Relaxed crystal structures

Ca2MnVO6 (P21/c), relaxed in r2SCAN+U:
{"group": "P2_1/n", "cell": {"a": 5.354, "b": 5.451, "c": 7.404, "beta": 90.53}, "sites": [["Ca", "4e", 0.9915, 0.046, 0.2501], ["Mn", "2c", 0, 0.5, 0], ["V", "2b", 0.5, 0, 0], ["O", "4e", 0.0785, 0.4804, 0.2492], ["O", "4e", 0.6978, 0.2779, 0.0418], ["O", "4e", 0.778, 0.8009, 0.0408]]}
